Relaxed structures from a DFT study of an N vacancy in a stack of amorphous Al2O3 between TaN(001) electrodes

They can include metastable forms and reference structures, such as a clean host or a free molecule. Learned potentials proposed many of the starting structures, and made any amorphous part.

A periodic cell (Al74N64O111Ta65), relaxed in r2SCAN:
314
Lattice="11.2093 0 0 0 11.2093 0 0.1236 -0.2526 26.5632" pbc="T T T"
N 1.85 3.619 0.026
N 6.206 4.534 0.006
N 7.858 7.165 0.009
N 7.094 0.262 0.123
Ta 6.57 2.381 0.121
Ta 10.881 3.071 0.115
Ta 4.046 4.078 0.109
Ta 8.337 5.017 0.082
Ta 1.487 5.804 0.148
Ta 5.705 6.651 0.087
N 9.609 9.693 0.061
Ta 9.297 0.647 0.19
Ta 1.996 1.425 0.165
Ta 10.002 7.505 0.178
Ta 3.235 8.23 0.154
Ta 0.517 10.265 0.208
Ta 4.989 10.881 0.158
Ta 8.711 2.929 2.011
N 7.612 9.195 2.028
Ta 4.587 2.076 2.105
Ta 10.274 5.472 2.051
Ta 3.464 6.274 2.089
Ta 5.344 8.878 2.14
N 2.591 1.546 2.193
Ta 1.673 3.449 2.213
Ta 5.995 4.397 2.226
Ta 7.979 7.057 2.2
Ta 1.113 7.752 2.241
N 0.582 9.736 2.233
Ta 9.687 9.919 2.211
Ta 2.46 10.67 2.243
N 4.688 11.031 2.218
Ta 6.933 0.114 2.344
N 9.022 0.82 2.348
N 10.77 3.345 2.325
N 1.307 5.553 2.26
N 5.716 6.662 2.255
N 10.087 7.723 2.265
N 3.156 8.561 2.299
Ta 11.173 1.172 2.358
N 6.734 2.307 2.35
N 3.782 4.119 2.362
N 8.126 4.934 2.354
Ta 7.314 9.375 4.171
Ta 2.047 1.447 4.283
N 10.538 5.447 4.281
N 3.597 6.111 4.274
Ta 0.434 10.296 4.311
N 4.3 1.863 4.385
N 8.667 2.789 4.384
N 6.189 4.703 4.386
Ta 1.476 5.95 4.373
Ta 5.596 6.821 4.432
Ta 9.932 7.472 4.362
Ta 4.916 11.06 4.36
Ta 9.136 0.567 4.502
Ta 6.476 2.482 4.498
N 1.783 3.675 4.463
Ta 4.098 3.979 4.496
N 7.749 7.165 4.452
N 0.852 8.08 4.472
Ta 3.06 8.295 4.488
N 5.17 8.936 4.472
N 9.514 9.62 4.466
N 2.659 10.541 4.459
N 6.999 0.318 4.624
Ta 10.772 3.372 4.589
Ta 8.376 5.015 4.56
N 11.146 1.205 4.666
N 7.411 9.315 6.211
N 2.346 1.581 6.482
Ta 3.37 6.437 6.459
N 5.588 6.627 6.532
N 0.333 10.094 6.534
N 6.623 2.168 6.618
Ta 8.602 2.974 6.642
N 3.818 4.256 6.617
Ta 6.049 4.399 6.592
Ta 10.333 5.327 6.559
N 1.267 5.783 6.552
N 9.961 7.539 6.553
Ta 4.445 2.07 6.693
N 10.757 3.092 6.663
Ta 1.707 3.596 6.701
N 8.101 5.108 6.691
Ta 7.771 7.272 6.708
N 3.159 8.631 6.668
N 4.769 11.041 6.657
N 9.149 0.717 6.775
Ta 0.93 8.03 6.755
Ta 5.395 8.893 6.778
Ta 9.41 9.693 6.794
Ta 2.488 10.686 6.849
Ta 6.99 0.065 6.921
Ta 0.237 1.012 6.873
Ta 5.676 6.873 8.606
Ta 6.399 2.49 8.747
Ta 10.999 3.326 8.715
Ta 3.869 4.113 8.737
Ta 1.396 6.079 8.684
N 3.539 6.304 8.698
Ta 9.811 7.689 8.748
Ta 2.152 1.698 8.845
N 8.612 2.987 8.821
N 6.035 4.647 8.779
Ta 8.127 5.304 8.767
Ta 2.941 8.382 8.82
Ta 0.562 10.032 8.809
Ta 9.01 0.542 8.91
N 4.314 1.953 8.939
N 1.784 3.892 8.886
N 10.381 5.477 8.861
Ta 4.977 10.976 8.881
N 5.138 8.884 8.99
Ta 7.376 9.364 9.027
N 11.169 1.119 9.078
N 9.592 9.781 9.095
N 2.7 10.648 9.08
N 6.964 0.358 9.157
N 7.461 7.105 9.657
O 6.611 2.768 10.833
Al 8.56 2.995 10.806
O 10.677 3.403 10.802
O 10.294 7.367 10.83
O 9.228 1.255 10.872
O 3.869 4.445 10.899
O 8.586 4.896 10.883
Al 10.538 5.369 10.899
O 1.181 5.851 10.857
Al 0.986 7.916 10.863
Al 11.072 1.559 11.044
O 1.713 1.733 10.975
O 3.048 8.527 11.042
Al 2.8 10.407 11.01
O 4.627 10.894 10.981
O 0.886 9.909 11.053
O 7.499 9.315 11.153
Al 7.211 7.59 11.323
Al 5.223 3.555 11.662
Al 2.495 5.113 11.861
O 5.699 7.664 12.197
Al 5.326 0.582 12.301
O 4.366 2.127 12.372
Al 3.997 7.79 12.439
O 2.657 0.024 12.619
O 7.136 0.368 12.602
Al 2.512 1.926 12.565
O 8.6 3.141 12.632
Al 8.076 10.033 12.631
O 11.103 0.656 12.701
Al 8.62 5.004 12.749
O 10.278 5.647 12.692
O 0.641 7.986 12.681
O 9.731 9.415 12.741
Al 0.197 10.034 12.743
O 8.055 6.918 12.757
Al 10.037 7.497 12.797
O 2.002 3.79 12.918
O 5.878 4.577 12.897
O 2.868 6.513 12.891
Al 8.032 1.695 13.365
O 3.337 8.854 13.693
Al 6.598 7.56 13.814
Al 1.887 7.853 13.933
O 4.923 0.05 14.006
O 7.516 9.097 14.12
Al 3.282 10.534 14.102
O 1.719 1.771 14.291
Al 11.018 1.283 14.36
O 6.689 2.281 14.405
Al 6.536 4.034 14.357
O 8.103 4.859 14.44
O 0.987 9.706 14.418
O 9.107 0.805 14.462
Al 1.269 3.765 14.573
O 5.154 7.291 14.639
O 9.986 7.593 14.735
O 10.801 2.986 14.804
Al 5.647 1.109 15.212
Al 8.552 8.38 15.424
O 1.558 7.152 15.507
O 2.81 11.052 15.723
Al 11.049 6.548 15.765
O 7.416 7.034 15.84
Al 2.65 1.684 15.913
O 2.468 3.524 15.869
Al 8.59 0.216 16.031
O 11.23 0.489 15.982
O 4.444 2.106 15.999
O 6.075 4.71 15.974
Al 10.206 4.05 16.091
Al 5.39 6.488 16.114
Al 1.197 10.365 16.061
Al 7.889 5.274 16.165
O 3.855 5.612 16.181
O 6.788 0.271 16.283
Al 4.126 3.891 16.511
O 8.464 3.594 16.61
O 8.855 9.751 16.551
O 9.579 5.725 16.652
Al 2.474 6.333 16.829
O 9.249 1.171 17.366
O 1.795 1.507 17.495
Al 11.14 1.553 17.478
O 11.163 7.258 17.512
O 10.951 3.348 17.578
O 0.977 9.747 17.729
O 5.523 7.059 17.779
Al 8.184 2.47 17.895
O 2.924 7.673 17.904
Al 6.172 0.242 18.006
O 6.494 2.036 18.176
O 1.919 5.315 18.187
O 4.223 3.829 18.257
Al 9.682 6.524 18.317
O 4.885 10.375 18.32
O 8.512 7.947 18.394
Al 1.266 8.08 18.362
Al 8.711 9.681 18.373
Al 0.541 4.405 18.743
O 8.035 5.642 18.688
Al 6.989 7.118 18.721
O 7.489 10.819 19.03
O 11.154 1.072 19.242
Al 2.389 1.573 19.175
Al 4.348 7.543 19.207
Al 5.383 2.905 19.321
Al 0.512 10.547 19.328
O 4.154 1.529 19.439
O 10.104 9.778 19.366
O 8.794 2.924 19.51
O 1.716 3.249 19.544
Al 3.108 4.629 19.484
O 2.253 -0.179 19.622
O 10.63 5.564 19.555
Al 3.946 10.421 19.759
O 6.268 4.315 20.001
Al 7.983 4.461 20.018
O 4.079 5.996 20.046
O 6.131 7.902 20.001
O 1.108 7.749 20.062
O 3.5 8.763 20.296
Al 9.924 1.792 20.398
Al 7.396 0.084 20.889
O 6.368 1.773 20.931
O 4.065 3.582 20.88
O 9.173 0.384 21.09
O 1.639 5.13 21.116
Al 0.184 6.492 21.111
O 0.545 10.098 21.131
Al 9.823 9.665 21.176
O 4.657 -0.163 21.27
O 2.358 1.627 21.338
Al 4.305 1.692 21.29
O 10.838 2.996 21.307
Al 5.124 5.036 21.25
O 7.888 9.482 21.346
Al 1.445 3.278 21.377
Al 2.008 8.657 21.379
O 10.176 7.83 21.499
O 8.417 4.953 21.603
Al 6.754 8.048 21.704
Al 1.617 0.114 21.905
O 5.93 6.414 22.038
Al 9.675 3.954 22.39
O 10.814 5.348 22.637
O 1.487 7.367 22.574
O 2.605 10.036 22.62
O 6.874 0.107 22.739
O 8.524 2.597 22.721
Al 6.639 2.301 22.775
O 5.406 8.735 22.768
Al 5.233 10.495 22.85
O 6.109 4.122 22.862
Al 1.97 5.38 22.929
O 7.956 7.285 22.899
O 0.447 0.828 23.007
O 4.811 1.838 22.985
O 1.767 3.536 23.105
O 3.756 5.637 23.073
Al 7.358 5.596 23.085
Al 9.536 7.899 23.149
O 9.81 9.748 23.119
Al 4.708 7.213 23.469
Al 8.199 10.512 23.594
Al 1.026 2.208 24.054
Al 4.86 4.558 24.15
Al 10.876 10.939 24.166
O 8.708 4.906 24.293
O 10.655 3.109 24.38
O 9.187 0.503 24.494
Al 8.784 2.326 24.476
Al 10.6 5.329 24.46
O 5.804 6.178 24.522
O 10.483 7.265 24.501
Al 1.208 7.684 24.451
O 3.208 8.133 24.494
Al 2.834 10.001 24.476
O 4.527 10.851 24.454
O 2.488 1.271 24.599
Al 4.234 1.637 24.618
O 6.931 2.125 24.594
O 1.315 5.789 24.569
O 7.607 9.283 24.607
O 0.939 9.619 24.577
N 0.173 0.755 25.76
N 8.843 2.56 26.356
N 10.648 5.07 26.364
N 3.712 5.896 26.41
N 5.394 8.506 26.427
N 4.5 1.591 26.494
N 1.151 7.735 26.497
Ta 7.448 9.072 26.504
N 2.856 10.233 26.485

A periodic cell (Al74N64O111Ta65), relaxed in r2SCAN:
314
Lattice="11.2093 0 0 0 11.2093 0 0.1236 -0.2526 26.5632" pbc="T T T"
N 1.85 3.613 0.027
N 7.86 7.165 -0.002
N 7.092 0.254 0.131
Ta 6.575 2.375 0.121
Ta 10.879 3.062 0.103
Ta 4.053 4.072 0.109
Ta 8.334 5.016 0.066
Ta 1.486 5.798 0.142
Ta 5.719 6.654 0.085
Ta 3.245 8.231 0.148
N 9.61 9.686 0.058
Ta 9.299 0.635 0.184
Ta 1.997 1.419 0.157
Ta 10 7.495 0.168
Ta 0.519 10.257 0.201
Ta 4.988 10.875 0.152
Ta 8.711 2.929 2.001
Ta 10.277 5.467 2.034
N 7.606 9.191 2.027
Ta 4.594 2.067 2.103
Ta 3.457 6.269 2.087
Ta 5.34 8.869 2.126
N 2.596 1.534 2.183
Ta 1.675 3.432 2.212
Ta 6.005 4.39 2.214
Ta 7.977 7.051 2.191
Ta 1.101 7.743 2.228
N 0.58 9.733 2.232
Ta 9.684 9.911 2.207
Ta 2.462 10.657 2.233
N 4.692 11.021 2.213
N 9.021 0.82 2.338
Ta 11.173 1.163 2.349
N 10.775 3.337 2.319
N 1.31 5.539 2.25
N 5.712 6.654 2.26
N 10.079 7.717 2.263
N 3.149 8.547 2.295
Ta 6.933 0.117 2.351
N 6.738 2.306 2.371
N 3.791 4.115 2.361
N 8.132 4.933 2.358
N 10.534 5.435 4.25
Ta 7.318 9.376 4.175
Ta 2.05 1.425 4.272
N 3.584 6.093 4.274
Ta 0.437 10.286 4.315
N 4.301 1.846 4.356
N 8.665 2.782 4.401
N 6.178 4.684 4.409
Ta 1.469 5.937 4.353
Ta 5.58 6.794 4.444
N 7.742 7.153 4.441
Ta 9.932 7.454 4.369
N 2.669 10.521 4.447
Ta 4.92 11.048 4.359
Ta 9.119 0.55 4.483
Ta 6.485 2.47 4.532
N 1.773 3.657 4.454
Ta 4.091 3.962 4.492
N 0.858 8.069 4.455
Ta 3.07 8.285 4.486
N 5.181 8.915 4.463
N 9.515 9.607 4.46
N 6.992 0.313 4.644
N 11.123 1.211 4.626
Ta 10.76 3.375 4.604
Ta 8.377 5.003 4.568
N 7.401 9.296 6.217
N 2.368 1.572 6.463
Ta 10.331 5.335 6.53
N 1.273 5.768 6.526
Ta 3.372 6.439 6.455
N 5.585 6.606 6.543
N 9.953 7.536 6.546
N 0.315 10.078 6.528
Ta 4.453 2.08 6.637
Ta 8.584 2.942 6.648
N 3.829 4.256 6.609
Ta 6.06 4.377 6.643
N 6.618 2.159 6.694
N 10.748 3.106 6.694
Ta 1.722 3.593 6.69
N 8.115 5.077 6.715
Ta 7.764 7.247 6.702
Ta 0.932 8.008 6.735
N 3.16 8.621 6.683
N 4.773 11.028 6.654
N 9.148 0.703 6.752
Ta 0.248 1.015 6.801
Ta 5.39 8.872 6.78
Ta 9.399 9.684 6.788
Ta 2.477 10.669 6.808
Ta 6.985 0.056 6.934
Ta 1.401 6.054 8.645
Ta 5.673 6.856 8.611
Ta 11.068 3.277 8.744
Ta 3.876 4.125 8.732
N 3.541 6.31 8.701
Ta 9.788 7.675 8.73
Ta 2.143 1.687 8.778
N 4.302 1.958 8.84
Ta 6.398 2.381 8.847
Ta 8.11 5.276 8.794
N 10.381 5.478 8.81
Ta 0.543 9.987 8.777
Ta 9.014 0.554 8.878
N 8.625 2.92 8.902
N 1.812 3.886 8.883
N 6.046 4.58 8.86
Ta 2.902 8.4 8.85
Ta 4.963 10.972 8.876
N 11.203 1.044 8.984
N 5.115 8.868 8.994
Ta 7.372 9.351 9.018
N 2.685 10.665 9.021
N 9.575 9.773 9.074
N 6.974 0.303 9.194
N 7.465 7.098 9.656
Al 9.027 2.983 10.815
O 10.754 3.549 10.752
O 1.157 5.894 10.833
O 10.268 7.367 10.809
Al 0.955 7.825 10.792
O 9.431 1.178 10.868
O 3.785 4.475 10.901
O 8.601 4.887 10.861
Al 10.523 5.414 10.865
O 4.568 11.065 10.943
Al 11.25 0.9 11.002
O 1.759 1.594 10.953
O 6.159 2.373 10.989
O 2.968 8.678 11.04
O 0.724 10.312 11.01
Al 2.75 10.599 10.993
O 7.478 9.307 11.141
Al 7.155 7.593 11.311
Al 5.055 3.571 11.734
Al 2.427 5.141 11.876
Al 5.451 0.892 12.083
O 5.634 7.692 12.175
Al 3.926 7.871 12.381
O 4.197 2.223 12.547
O 7.227 0.395 12.551
Al 2.421 1.93 12.616
O 8.63 3.131 12.558
O 0.655 8.113 12.587
Al 8.053 10.033 12.62
O 2.585 0.011 12.682
Al 8.596 5.018 12.713
O 10.258 5.689 12.67
O 7.999 6.916 12.737
O 9.706 9.404 12.739
O 11.112 0.58 12.828
O 5.903 4.604 12.836
O 2.816 6.579 12.841
Al 10.003 7.519 12.777
Al 0.196 9.989 12.821
O 1.895 3.824 12.912
Al 8.071 1.709 13.352
O 3.348 8.883 13.711
Al 6.546 7.589 13.782
O 5.022 0.126 13.878
Al 1.854 7.941 13.951
O 7.495 9.093 14.11
Al 3.444 10.577 14.052
O 1.668 1.817 14.325
Al 6.521 4.059 14.319
Al 10.994 1.297 14.415
O 6.708 2.316 14.35
O 8.106 4.844 14.407
O 9.105 0.843 14.498
O 0.928 9.579 14.502
Al 1.235 3.779 14.595
O 5.15 7.303 14.663
O 9.973 7.579 14.711
O 10.763 2.997 14.832
Al 5.665 1.14 15.147
Al 8.536 8.37 15.41
O 1.561 7.099 15.472
O 2.838 -0.141 15.648
Al 11.045 6.54 15.753
Al 2.663 1.699 15.893
O 2.476 3.543 15.868
O 6.083 4.708 15.947
O 7.418 7.023 15.86
Al 8.573 0.22 16.037
O 11.245 0.467 16.001
O 4.46 2.117 15.971
Al 10.203 4.055 16.122
Al 7.893 5.268 16.13
Al 5.412 6.494 16.125
Al 1.243 10.363 16.061
O 3.88 5.612 16.192
O 6.775 0.297 16.262
Al 4.141 3.892 16.503
O 8.833 9.748 16.538
O 8.461 3.601 16.621
O 9.573 5.729 16.652
Al 2.482 6.321 16.81
O 9.251 1.165 17.374
O 1.816 1.496 17.482
Al 11.15 1.543 17.48
O 11.168 7.26 17.499
O 10.956 3.338 17.595
O 1.017 9.746 17.735
O 5.536 7.056 17.792
Al 8.189 2.47 17.9
O 2.933 7.664 17.887
Al 6.162 0.249 17.985
O 6.501 2.037 18.178
O 1.93 5.312 18.181
O 4.239 3.823 18.252
Al 9.687 6.528 18.317
O 4.877 10.381 18.306
O 8.521 7.953 18.395
Al 1.278 8.07 18.352
Al 8.71 9.685 18.36
Al 0.555 4.403 18.744
O 8.056 5.653 18.722
Al 7.003 7.118 18.732
O 7.478 10.815 19.021
O 11.17 1.067 19.241
Al 2.404 1.573 19.163
Al 4.354 7.538 19.199
Al 5.396 2.902 19.324
Al 0.523 10.539 19.322
O 4.163 1.528 19.438
O 10.108 9.783 19.353
O 8.8 2.921 19.515
O 1.731 3.244 19.54
Al 3.124 4.625 19.47
O 10.645 5.564 19.55
O 2.26 -0.172 19.642
Al 3.954 10.419 19.756
O 6.276 4.316 20.005
Al 7.991 4.459 20.029
O 4.084 5.995 20.044
O 6.14 7.907 20.008
O 1.118 7.741 20.053
O 3.505 8.761 20.286
Al 9.934 1.786 20.39
Al 7.395 0.089 20.878
O 6.368 1.778 20.927
O 4.07 3.583 20.878
O 9.175 0.382 21.082
O 1.641 5.127 21.115
Al 0.192 6.483 21.097
O 0.548 10.085 21.123
Al 5.128 5.036 21.25
Al 9.831 9.659 21.164
O 4.667 -0.166 21.265
O 2.372 1.63 21.348
Al 4.31 1.692 21.289
O 10.851 2.987 21.304
Al 1.46 3.275 21.373
Al 2.013 8.649 21.371
O 7.894 9.487 21.362
O 10.179 7.82 21.48
O 8.426 4.943 21.617
Al 6.759 8.046 21.708
Al 1.628 0.108 21.883
O 5.936 6.411 22.042
Al 9.689 3.937 22.39
O 10.816 5.342 22.636
O 1.49 7.363 22.57
O 2.611 10.031 22.61
O 6.877 0.115 22.732
O 8.526 2.59 22.723
Al 6.642 2.295 22.775
O 5.411 8.734 22.769
Al 5.24 10.495 22.846
O 6.114 4.119 22.867
Al 1.974 5.378 22.926
O 7.964 7.282 22.901
O 0.457 0.816 22.995
O 4.815 1.837 22.983
O 1.77 3.535 23.104
O 3.76 5.634 23.071
Al 7.367 5.59 23.086
Al 9.552 7.885 23.132
O 9.823 9.735 23.109
Al 4.712 7.21 23.467
Al 8.206 10.498 23.56
Al 1.029 2.199 24.039
Al 4.864 4.555 24.15
Al 10.881 10.93 24.155
O 8.707 4.91 24.308
O 10.653 3.095 24.367
Al 1.214 7.68 24.447
O 4.53 10.849 24.45
O 9.189 0.486 24.483
Al 8.785 2.306 24.472
Al 10.602 5.327 24.455
O 5.804 6.177 24.525
O 10.489 7.261 24.495
O 3.211 8.129 24.49
Al 2.837 9.998 24.465
O 2.491 1.268 24.596
Al 4.237 1.635 24.616
O 6.932 2.115 24.595
O 1.321 5.786 24.565
O 7.603 9.295 24.602
O 0.944 9.613 24.571
N 0.174 0.746 25.753
N 8.844 2.552 26.352
N 10.653 5.056 26.354
N 3.719 5.894 26.418
N 5.4 8.504 26.411
N 4.503 1.586 26.492
N 1.156 7.73 26.493
Ta 7.451 9.064 26.493
N 2.859 10.229 26.477
N 6.33 4.28 26.56
